Relaxed point defects in W7Mo (Im-3m)

Each is one defect in a periodic cell, named by the atoms that it adds and removes. Nearby atoms may have rearranged, and its site needn't be the most stable one. Unless it was free, the lattice is the bulk crystal's, which may come from another functional.

One interstitial H atom (HMo4W28), relaxed in r2SCAN with the lattice free:
33
Lattice="-6.3463 0.0007 6.3471 0 6.3465 -6.3464 -6.3463 -0.0007 -6.3471" pbc="T T T"
W -6.345 3.196 -9.52
W -7.936 4.771 -7.946
W -4.754 4.771 -7.946
W -9.511 3.194 -6.356
W -6.345 3.184 -6.352
W -3.179 3.194 -6.356
Mo -6.345 6.332 -6.408
Mo -6.345 0.013 -6.348
W -7.927 1.603 -4.765
W -4.764 1.603 -4.765
W -11.105 4.781 -4.765
W -7.937 4.768 -4.765
W -4.753 4.768 -4.765
W -1.585 4.781 -4.765
W -9.517 0.014 -3.177
W -6.345 0.014 -3.184
W -3.173 0.014 -3.177
Mo -9.511 3.194 -3.175
W -6.345 3.185 -3.178
Mo -3.179 3.194 -3.175
W -6.345 6.337 -3.127
W -11.104 1.604 -1.589
W -7.933 1.604 -1.593
W -4.757 1.604 -1.593
W -1.586 1.604 -1.589
W -7.935 4.772 -1.583
W -4.755 4.772 -1.583
W -9.519 0.015 -0.006
W -3.171 0.015 -0.006
W -6.345 3.195 -0.009
H -6.345 0.802 1.573
W -7.989 1.633 1.585
W -4.701 1.633 1.585

One interstitial B atom (BMo8W56), relaxed in r2SCAN with the lattice free:
65
Lattice="6.333 6.333 -6.3957 6.333 6.333 6.3957 6.333 -6.333 6.3957" pbc="T T T"
W 7.949 4.729 -1.661
W 4.756 1.59 -1.602
W 7.914 1.59 -1.602
W 11.052 1.626 -1.549
W 3.182 0.01 0.012
Mo 6.335 0.01 -0.003
W 9.488 0.01 0.012
W 6.335 3.182 -0.026
W 9.49 3.188 -0.001
W 12.668 3.19 0.012
W 9.495 6.343 -0.026
W 12.668 9.495 0.012
Mo 12.668 0.01 0.053
W 4.761 1.605 1.595
W 7.908 1.605 1.595
W 11.073 1.604 1.592
W 7.904 4.774 1.599
W 11.073 4.769 1.595
W 11.073 7.916 1.595
W 12.668 0.01 3.132
W 6.335 -3.161 3.219
W 3.183 0.01 3.176
W 6.335 0.01 3.192
W 9.487 0.01 3.176
W 6.335 3.18 3.219
Mo 9.492 3.185 3.19
W 12.668 3.19 3.176
W 9.498 6.343 3.219
W 12.668 6.343 3.192
W 15.838 6.343 3.219
W 12.668 9.495 3.176
W 11.054 -1.604 4.734
W 11.054 1.624 4.734
W 14.282 1.624 4.734
W 7.951 -4.707 4.847
W 4.755 -1.569 4.794
W 7.915 -1.569 4.794
W 4.755 1.588 4.794
W 7.915 1.588 4.794
W 7.951 4.727 4.847
W 17.385 4.727 4.847
W 11.089 4.763 4.794
W 14.247 4.763 4.794
Mo 12.668 0.01 6.013
W 9.513 -3.145 6.395
Mo 6.335 0.01 6.393
W 9.508 0.01 6.37
W 9.513 3.164 6.395
W 12.668 3.17 6.37
W 15.823 3.164 6.395
W 7.929 -4.729 7.988
W 7.93 -1.564 7.991
W 11.099 -1.559 7.994
B 12.668 0.01 7.963
W 7.93 1.583 7.991
W 11.099 1.579 7.994
W 14.237 1.579 7.994
W 7.929 4.748 7.988
W 11.095 4.747 7.991
W 14.241 4.747 7.991
W 17.407 4.748 7.988
Mo 9.511 -3.148 9.586
Mo 9.511 3.167 9.586
Mo 15.825 3.167 9.586
W 12.668 0.01 9.944

One interstitial O atom (Mo8OW56), relaxed in r2SCAN with the lattice free:
65
Lattice="6.3771 6.3419 -6.3434 6.3771 6.3371 6.3386 6.3771 -6.3371 -6.3386" pbc="T T T"
W 11.151 -1.559 -11.087
Mo 9.568 -3.145 -9.506
W 9.568 0.027 -9.506
W 12.757 0.024 -9.509
W 7.965 -4.727 -7.919
W 7.975 -1.561 -7.929
W 11.16 -1.561 -7.929
W 7.964 1.607 -7.919
W 11.171 1.607 -7.919
W 14.359 1.603 -7.931
W 11.438 4.78 -7.878
W 6.383 -3.145 -6.342
W 9.568 -3.142 -6.346
Mo 6.383 0.022 -6.343
W 9.568 0.016 -6.348
Mo 12.752 0.022 -6.343
W 9.567 3.157 -6.294
W 12.797 3.178 -6.322
W 15.945 3.189 -6.34
W 4.787 -4.73 -4.752
W 7.981 -4.741 -4.763
W 7.984 -1.563 -4.76
W 11.151 -1.563 -4.76
W 4.79 1.61 -4.758
W 7.983 1.615 -4.764
W 11.152 1.615 -4.764
W 14.345 1.61 -4.758
W 7.97 4.775 -4.755
W 11.165 4.775 -4.755
W 14.361 4.779 -4.749
W 6.4 -3.157 -3.172
Mo 9.568 -3.153 -3.175
W 6.401 0.03 -3.175
W 9.568 0.027 -3.176
W 12.734 0.03 -3.175
W 6.38 3.192 -3.169
Mo 9.567 3.2 -3.162
W 12.755 3.192 -3.169
W 9.567 6.352 -3.166
W 12.755 6.361 -3.17
O 3.19 -1.537 -2.009
W 8.025 -1.565 -1.582
W 11.11 -1.565 -1.582
W 4.793 1.61 -1.581
W 7.981 1.612 -1.587
W 11.154 1.612 -1.587
W 7.974 4.775 -1.589
W 11.161 4.775 -1.589
W 11.153 7.94 -1.592
W 14.074 11.117 -1.539
Mo 6.418 0.033 0.019
W 9.568 0.026 0.004
Mo 12.717 0.033 0.019
W 3.19 0.051 0.046
W 6.374 3.192 -0.003
W 9.567 3.195 -0.001
W 9.567 6.357 -0.005
W 12.715 9.515 0.017
W 4.777 1.596 1.576
W 7.971 1.607 1.587
W 7.946 4.775 1.551
W 11.189 4.775 1.551
Mo 9.567 3.139 3.132
W 9.567 6.412 3.115
W 6.358 3.18 3.166

One interstitial F atom (FMo8W56), relaxed in r2SCAN with the lattice free:
65
Lattice="6.3544 6.3578 -6.3539 6.3544 6.3617 6.3577 6.3544 -6.3578 6.3539" pbc="T T T"
W 6.356 6.351 -3.183
W 10.907 4.759 -1.702
W 4.797 4.769 -1.597
W 7.915 4.769 -1.597
W 7.943 7.947 -1.597
W 3.188 3.173 -0.005
W 6.356 3.178 -0.009
W 9.525 3.173 -0.005
Mo 6.356 6.357 -0.008
W 9.527 6.363 -0.005
W 9.533 9.541 -0.017
W 12.711 2.963 0.074
Mo 12.711 6.587 0.085
W 1.597 1.567 1.588
W 4.768 1.589 1.574
W 7.945 1.589 1.574
W 11.115 1.567 1.588
W 4.773 4.769 1.575
W 7.939 4.769 1.575
W 11.099 4.767 1.627
W 14.323 4.767 1.627
W 7.947 7.947 1.575
W 11.118 7.968 1.588
W 11.128 11.127 1.57
W 3.158 0.005 3.15
W 6.356 0.018 3.117
W 9.554 0.005 3.15
Mo 3.179 3.178 3.165
W 6.356 3.184 3.165
Mo 9.533 3.178 3.165
W 12.711 3.179 3.184
W 6.356 6.353 3.165
W 9.533 6.359 3.167
W 12.711 6.356 3.186
Mo 9.553 9.532 3.153
W 12.711 9.545 3.174
W 8.16 -1.599 4.652
W 4.763 1.598 4.744
W 7.949 1.598 4.744
W 4.768 4.769 4.749
W 7.945 4.769 4.749
W 7.949 7.939 4.747
W 11.124 1.59 4.757
W 11.126 4.769 4.758
W 14.295 4.769 4.758
W 11.124 7.949 4.758
W 14.297 7.949 4.758
F 6.356 -1.578 5.563
W 9.54 0.006 6.349
W 6.356 3.214 6.339
W 9.534 3.183 6.337
W 12.711 3.183 6.339
Mo 6.356 6.328 6.34
W 9.534 6.358 6.339
Mo 12.711 6.355 6.341
W 15.887 6.358 6.339
W 7.949 1.61 7.942
W 11.12 1.59 7.928
W 7.939 4.77 7.924
W 11.124 4.771 7.91
W 14.297 4.771 7.91
W 9.533 0.001 9.521
Mo 9.514 3.174 9.507
W 12.711 3.157 9.471
W 11.118 1.581 11.101

One interstitial N atom (Mo8NW56), relaxed in r2SCAN with the lattice free:
65
Lattice="6.3893 6.3297 -6.3297 6.3893 6.3318 6.3318 6.3893 -6.3297 6.3297" pbc="T T T"
W 7.966 4.758 -4.748
Mo 3.197 3.163 -3.162
W 6.391 3.178 -3.168
W 4.816 1.597 -1.588
W 8.004 1.604 -1.587
W 11.167 1.604 -1.587
W 7.99 4.759 -1.586
W 8.004 7.912 -1.586
W 11.167 7.912 -1.586
Mo 6.436 0.028 0.013
W 9.586 0.02 0.004
Mo 12.736 0.028 0.013
W 3.197 3.166 -0.013
W 6.391 3.178 -0.007
W 9.586 3.184 0.005
W 9.586 6.333 0.007
W 9.586 9.497 0.006
W 12.734 9.487 0.016
W 4.816 -1.572 1.581
W 8.004 -1.571 1.589
W 11.167 -1.571 1.589
W 1.604 1.58 1.565
W 4.789 1.58 1.565
W 7.996 1.608 1.592
W 11.176 1.608 1.592
W 7.965 4.758 1.577
W 11.207 4.758 1.577
W 7.996 7.911 1.593
W 11.176 7.911 1.593
Mo 3.197 -3.146 3.147
W 3.197 0.003 3.15
W 6.346 3.158 3.143
W 12.825 3.158 3.143
W 12.828 6.362 3.141
W 6.391 -3.152 3.162
W 6.391 0.009 3.162
W 9.586 0.02 3.169
W 12.781 0.009 3.162
Mo 3.197 3.168 3.152
Mo 9.586 3.193 3.177
W 9.586 6.318 3.183
W 7.966 -4.733 4.742
W 4.792 -1.571 4.743
W 7.99 -1.571 4.743
W 11.182 -1.571 4.743
W 7.965 1.593 4.743
W 11.207 1.593 4.743
W 14.441 4.757 4.742
W 17.509 4.757 4.742
W 7.665 4.767 4.751
N 9.586 4.767 4.751
W 11.507 4.767 4.751
W 6.391 -3.152 6.323
Mo 6.391 0.01 6.323
W 9.586 0.023 6.317
Mo 12.781 0.01 6.323
W 9.586 3.199 6.302
W 12.828 3.157 6.346
W 9.586 6.326 6.31
W 8.004 -1.571 7.896
W 11.167 -1.571 7.896
W 7.996 1.609 7.895
W 11.176 1.609 7.895
W 9.586 0.022 9.481
W 12.734 0.032 9.471

One interstitial C atom (CMo8W56), relaxed in r2SCAN with the lattice free:
65
Lattice="6.3912 6.3318 -6.3318 6.3912 6.3328 6.3328 6.3912 -6.3318 6.3318" pbc="T T T"
W 7.967 4.759 -4.753
Mo 3.197 3.163 -3.163
W 6.393 3.18 -3.167
W 4.819 1.594 -1.588
W 8.007 1.606 -1.588
W 11.17 1.606 -1.588
W 7.992 4.76 -1.587
W 8.008 7.913 -1.587
W 11.17 7.913 -1.587
Mo 6.444 0.036 0.02
W 9.589 0.021 0.005
Mo 12.734 0.036 0.02
W 3.197 3.165 -0.014
W 6.393 3.18 -0.008
W 9.589 3.185 0.006
W 9.589 6.333 0.008
W 9.589 9.498 0.007
W 12.733 9.482 0.023
W 4.819 -1.572 1.579
W 8.007 -1.572 1.59
W 11.17 -1.572 1.59
W 1.603 1.581 1.566
W 4.792 1.581 1.566
W 7.996 1.606 1.59
W 11.182 1.606 1.59
W 7.966 4.759 1.581
W 11.212 4.759 1.581
W 7.996 7.914 1.591
W 11.181 7.914 1.591
Mo 3.198 -3.147 3.148
W 3.197 0.002 3.149
W 6.343 3.153 3.137
W 12.834 3.153 3.137
W 12.836 6.371 3.134
W 6.393 -3.152 3.164
W 6.393 0.008 3.164
W 9.589 0.022 3.17
W 12.785 0.008 3.164
Mo 3.197 3.167 3.151
Mo 9.589 3.197 3.181
W 9.589 6.315 3.186
W 7.967 -4.737 4.744
W 4.794 -1.572 4.745
W 7.992 -1.571 4.744
W 11.186 -1.571 4.744
W 7.966 1.596 4.744
W 11.212 1.596 4.744
C 9.589 4.76 4.744
W 14.441 4.758 4.743
W 17.519 4.758 4.743
W 7.657 4.769 4.753
W 11.52 4.769 4.753
W 6.393 -3.152 6.324
Mo 6.393 0.008 6.324
W 9.589 0.024 6.318
Mo 12.784 0.008 6.324
W 9.589 3.202 6.299
W 9.589 6.323 6.307
W 12.836 3.15 6.355
W 8.008 -1.572 7.897
W 11.17 -1.572 7.897
W 7.996 1.607 7.899
W 11.181 1.607 7.899
W 9.589 0.022 9.482
W 12.733 0.039 9.466
